Relaxed point defects in Mg3Al2Se6 (R3)

Each is one defect in a periodic cell, named by the atoms that it adds and removes. Nearby atoms may have rearranged, and its site needn't be the most stable one. Unless it was free, the lattice is the bulk crystal's, which may come from another functional.

Al in place of one Se atom (Al11Mg15Se29, charge +4, atomic moments summing to 0.4 μB), relaxed in r2SCAN+rVV10:
55
Lattice="0 -8.2084 -6.5487 10.663 -6.1563 0 -3.5543 -10.2605 6.5487" pbc="T T T"
Se 2.504 -12.336 -4.059
Se 5.82 -14.534 -4.029
Se 5.87 -10.163 -3.981
Se 9.39 -16.282 -3.934
Se 9.654 -12.301 -3.95
Se 2.253 -8.434 -3.821
Al 3.533 -14.394 -3.331
Al 7.066 -16.448 -3.227
Al 3.647 -10.429 -3.161
Al 7.163 -8.323 -3.189
Al 10.546 -10.235 -3.15
Al -0.152 -8.198 -3.116
Se 3.489 -18.448 -1.187
Se 0.013 -12.373 -1.174
Se 7.114 -12.321 -1.177
Se 3.571 -6.116 -1.196
Se 7.107 -20.589 -0.889
Se 3.508 -14.343 -0.926
Se 7.039 -16.431 -0.821
Se 3.604 -10.334 -0.79
Se 7.109 -8.232 -0.825
Se -0.009 -4.045 -0.773
Se -0.019 -8.179 -0.683
Mg 5.738 -18.551 -0.132
Mg 5.962 -14.194 -0.083
Mg -1.166 -10.461 -0.135
Mg 2.499 -8.163 -0.113
Mg 2.449 -4.102 -0.083
Mg 6.022 -22.718 0.016
Mg 2.462 -20.329 0.017
Mg 2.187 -12.352 -0.022
Mg 9.248 -12.215 0.006
Mg 6.065 -10.443 0.014
Mg 9.527 -7.99 0.011
Mg 5.87 -6.164 -0.034
Mg -1.473 -18.643 0.149
Mg 2.809 -16.513 0.073
Mg -1.289 -13.992 0.06
Al -0.006 -8.218 2.309
Se 5.848 -18.593 2.504
Se 5.854 -14.294 2.523
Se 2.333 -12.402 2.547
Se -1.159 -10.273 2.498
Se 2.35 -8.188 2.469
Se 2.574 -16.398 2.637
Se -1.274 -14.151 2.641
Se 6.087 -10.311 2.571
Se -1.194 -6.213 2.585
Al -0.008 -16.428 2.899
Al 7.117 -12.37 3.244
Al 0.097 -12.16 3.315
Al 3.631 -14.231 3.392
Se 7.148 -16.38 5.42
Se 0.042 -12.2 5.703
Se 3.56 -14.317 5.774

Al in place of one Se atom (Al11Mg15Se29, charge -2, atomic moments summing to 0.3 μB), relaxed in r2SCAN+rVV10:
55
Lattice="0 -8.2084 -6.5487 10.663 -6.1563 0 -3.5543 -10.2605 6.5487" pbc="T T T"
Se 9.414 -16.287 -3.957
Se 2.592 -12.344 -3.959
Se 9.746 -12.343 -3.984
Se 2.321 -8.435 -4.046
Se 5.921 -14.502 -3.935
Se 5.869 -10.138 -3.941
Al 7.16 -16.434 -3.183
Al 3.601 -14.405 -3.221
Al 3.571 -10.266 -3.203
Al 7.135 -8.213 -3.229
Al 0.014 -4.14 -3.179
Al 0.103 -8.238 -3.061
Se 3.45 -18.503 -1.052
Se 7.01 -12.237 -1.089
Se 3.648 -6.119 -1.094
Se -0.125 -12.205 -0.943
Se 7.132 -20.516 -0.832
Se 6.879 -16.492 -0.784
Se 0.004 -16.371 -0.757
Se 3.536 -14.322 -0.814
Se 3.53 -10.241 -0.795
Se 7.127 -8.202 -0.828
Se -0.027 -4.111 -0.767
Al -0.178 -8.301 -0.612
Mg -1.265 -18.391 -0.078
Mg 6.095 -22.702 0.007
Mg 2.366 -20.407 0.03
Mg 5.653 -18.605 -0.013
Mg 2.36 -16.512 -0.036
Mg -1.065 -14.293 0.023
Mg 5.981 -14.2 -0.016
Mg 2.152 -12.294 -0.023
Mg 5.953 -10.333 0.027
Mg 9.556 -8.062 0.047
Mg 2.443 -7.99 0.01
Mg 5.823 -6.162 0.036
Mg 2.442 -4.273 0.001
Mg 9.155 -12.239 0.124
Mg -1.443 -10.483 0.283
Al 0.112 -8.212 1.886
Se 5.857 -18.66 2.569
Se 2.634 -16.405 2.572
Se -1.272 -14.202 2.619
Se 5.895 -14.212 2.577
Se 2.305 -12.494 2.572
Se 6.133 -10.274 2.599
Se 2.476 -8.153 2.629
Se -1.148 -6.199 2.658
Se -1.02 -10.231 2.783
Al 0.016 -12.301 3.339
Al 7.215 -12.322 3.313
Al 3.611 -14.359 3.363
Se 7.11 -16.446 5.477
Se -0.033 -12.354 5.745
Se 3.607 -14.345 5.783

Al in place of one Mg atom (Al21Mg29Se60, charge +1), relaxed in r2SCAN+rVV10:
110
Lattice="-3.5543 -2.0521 13.0974 14.2174 0 0 -3.5543 14.3647 6.5487" pbc="T T T"
Se 13.194 2.061 2.436
Se 9.408 -0.153 2.597
Se 2.286 -0.15 2.562
Se 6.099 2.061 2.582
Se 2.277 4.24 2.575
Se 9.389 4.254 2.582
Al -0.005 -0.04 3.257
Al 7.104 -0.002 3.306
Al -0.003 4.147 3.31
Al 3.563 6.162 3.302
Al 10.65 6.171 3.312
Al 7.107 4.104 3.361
Se 0.005 8.207 5.448
Se 7.118 8.211 5.449
Se 3.576 2.049 5.459
Se 10.686 2.065 5.452
Se -0.015 0.02 5.65
Se 7.112 -0.006 5.703
Se -0.004 4.087 5.717
Se 3.559 6.154 5.697
Se 10.665 6.17 5.707
Se -0.013 12.328 5.684
Se 7.103 12.304 5.695
Se 7.116 4.106 5.775
Se 3.548 10.271 5.765
Se 10.68 10.294 5.764
Mg 9.546 0.142 6.486
Mg 2.418 0.152 6.508
Mg 5.783 2.022 6.548
Mg 2.477 3.976 6.523
Mg 9.588 3.987 6.536
Mg -1.122 6.303 6.525
Mg 5.985 6.312 6.534
Mg 2.216 8.179 6.532
Mg 9.325 8.2 6.541
Mg -1.063 10.136 6.538
Mg 6.018 10.123 6.537
Mg 2.432 12.489 6.509
Mg 9.498 12.452 6.529
Mg -1.338 2.029 6.557
Mg 5.804 14.321 6.579
Se 2.284 0.132 9.095
Se 9.432 0.091 9.087
Se -1.243 1.907 9.14
Se 5.883 1.879 9.141
Se 2.563 4.087 9.108
Se 9.658 4.078 9.134
Se -1.269 6.287 9.106
Se 5.83 6.295 9.113
Se 2.292 8.043 9.113
Se 9.402 8.025 9.122
Se -1.01 10.267 9.115
Se 6.101 10.254 9.117
Se 9.376 12.436 9.096
Se 2.271 12.471 9.092
Al 3.576 2.03 9.844
Al 10.672 2.01 9.808
Al 0.003 8.201 9.841
Al 0.02 -0.008 9.893
Al 7.167 -0.016 9.877
Al -3.538 6.135 9.896
Al 3.555 6.144 9.893
Al 7.111 8.193 9.853
Al 0.008 12.304 9.894
Al 7.099 12.292 9.902
Se -0.015 4.073 12.001
Se 7.113 4.092 11.992
Se -3.548 10.258 12.012
Se 3.565 10.262 12.027
Se 3.591 2.03 12.245
Se 0.004 8.2 12.24
Se 0.028 -0.001 12.314
Se -3.587 1.956 12.269
Se -3.54 6.126 12.313
Se 3.549 6.137 12.309
Se 7.115 8.196 12.252
Se 0.001 12.315 12.307
Se 7.124 12.3 12.312
Se 7.263 -0.006 12.361
Mg 2.502 -0.123 13.106
Al 9.605 -0.081 13.096
Mg -1.109 2.177 13.109
Mg 5.998 2.214 13.113
Mg 2.214 4.05 13.066
Mg 9.308 4.079 13.084
Mg -1.064 6.026 13.082
Mg 6.023 6.025 13.074
Mg -4.676 8.344 13.075
Mg 2.427 8.348 13.076
Mg -1.332 10.226 13.082
Mg 5.78 10.223 13.096
Mg -4.625 12.195 13.078
Mg 2.471 12.19 13.096
Se 2.287 3.936 15.65
Se -4.83 3.974 15.653
Se -1.005 6.164 15.66
Se 6.099 6.178 15.661
Se -4.825 8.351 15.658
Se 2.278 8.358 15.661
Se -1.258 10.118 15.668
Se 5.868 10.138 15.689
Se -4.586 12.331 15.67
Se 2.55 12.33 15.691
Al 0.001 8.211 16.448
Al 7.12 8.217 16.441
Al -3.552 10.263 16.377
Al 3.562 10.255 16.389
Se 0.059 12.338 18.561
Se 7.052 12.445 18.638
Mg -4.853 12.308 19.642

Mg in place of one Al atom (Al19Mg31Se60, charge -1), relaxed in r2SCAN+rVV10:
110
Lattice="-3.5543 -2.0521 13.0974 14.2174 0 0 -3.5543 14.3647 6.5487" pbc="T T T"
Se 2.268 -0.183 2.589
Se 9.399 -0.156 2.566
Se 6.131 2.063 2.581
Se 13.222 2.067 2.57
Se 2.248 4.28 2.579
Se 9.381 4.26 2.566
Al -0.008 -0.001 3.334
Al 7.115 0.001 3.309
Al 3.546 6.159 3.304
Al 10.654 6.161 3.298
Al -0.012 4.117 3.365
Al 7.114 4.105 3.362
Se 3.573 2.067 5.435
Se 10.635 2.067 5.43
Se -0.006 8.2 5.479
Se 7.094 8.215 5.47
Se -0.009 0.005 5.725
Se 7.108 -0.008 5.708
Se 3.549 6.16 5.704
Se 10.657 6.161 5.699
Se -0.029 12.301 5.683
Se 7.105 12.314 5.704
Se -0.006 4.098 5.771
Se 7.108 4.115 5.775
Se 3.541 10.265 5.776
Se 10.651 10.259 5.768
Mg 9.538 0.162 6.544
Mg 5.77 2.024 6.55
Mg 2.47 3.973 6.539
Mg -1.135 6.292 6.543
Mg 5.968 6.307 6.543
Mg 2.208 8.18 6.546
Mg 9.312 8.183 6.537
Mg -1.089 10.144 6.538
Mg 6.012 10.149 6.543
Mg 2.384 12.474 6.526
Mg 9.529 12.472 6.548
Mg -1.332 14.356 6.549
Mg 2.438 0.181 6.559
Mg -1.387 2.03 6.565
Mg 9.577 3.987 6.554
Se 2.424 0.132 9.086
Se 9.413 0.171 9.117
Se 5.94 1.973 9.131
Se -1.32 2.054 9.09
Se 2.578 4.103 9.115
Se 9.542 4.17 9.134
Se -1.303 6.306 9.121
Se 5.832 6.318 9.124
Se 2.28 8.043 9.128
Se 9.396 8.09 9.117
Se -1.003 10.266 9.118
Se 6.086 10.277 9.124
Se 2.261 12.475 9.117
Se 9.369 12.466 9.127
Al 3.618 2.018 9.808
Al 10.666 2.13 9.811
Mg -0.006 0.005 9.908
Al 7.143 0.034 9.889
Al 3.555 6.145 9.901
Al 10.634 6.169 9.894
Al -0.013 8.204 9.853
Al 7.108 8.222 9.851
Al -0.008 12.31 9.917
Al 7.101 12.318 9.908
Se -0.002 4.112 12.029
Se 7.106 4.12 12.034
Se -3.557 10.24 11.983
Se 3.547 10.262 12.027
Se 3.576 2.042 12.227
Se -3.558 2.079 12.23
Se 7.12 0.003 12.312
Se -3.559 6.165 12.312
Se 3.546 6.155 12.319
Se -0.001 8.214 12.252
Se 7.104 8.216 12.251
Se -0.008 12.311 12.324
Se 7.109 12.32 12.314
Se -0.004 0.001 12.471
Mg 2.446 -0.112 13.087
Mg 9.601 -0.098 13.077
Mg -1.129 2.181 13.088
Mg 5.975 2.199 13.08
Mg 2.221 4.045 13.072
Mg 9.329 4.078 13.088
Mg -1.086 6.039 13.09
Mg 6.015 6.045 13.096
Mg -4.689 8.36 13.104
Mg 2.417 8.356 13.097
Mg -1.359 10.236 13.092
Mg 5.768 10.248 13.09
Mg -4.626 12.162 13.111
Mg 2.457 12.195 13.1
Se -4.665 12.199 15.636
Se 2.283 3.938 15.665
Se -4.83 3.962 15.67
Se -1.016 6.168 15.675
Se 6.056 6.156 15.679
Se -4.837 8.235 15.684
Se 2.252 8.38 15.679
Se -1.308 10.085 15.665
Se 5.845 10.093 15.667
Se 2.563 12.343 15.678
Al 7.102 8.188 16.444
Al -3.63 10.224 16.363
Al 3.557 10.274 16.402
Al -0.027 8.219 16.454
Se -0.002 12.311 18.574
Se 7.104 12.313 18.574
Mg 2.21 12.295 19.632
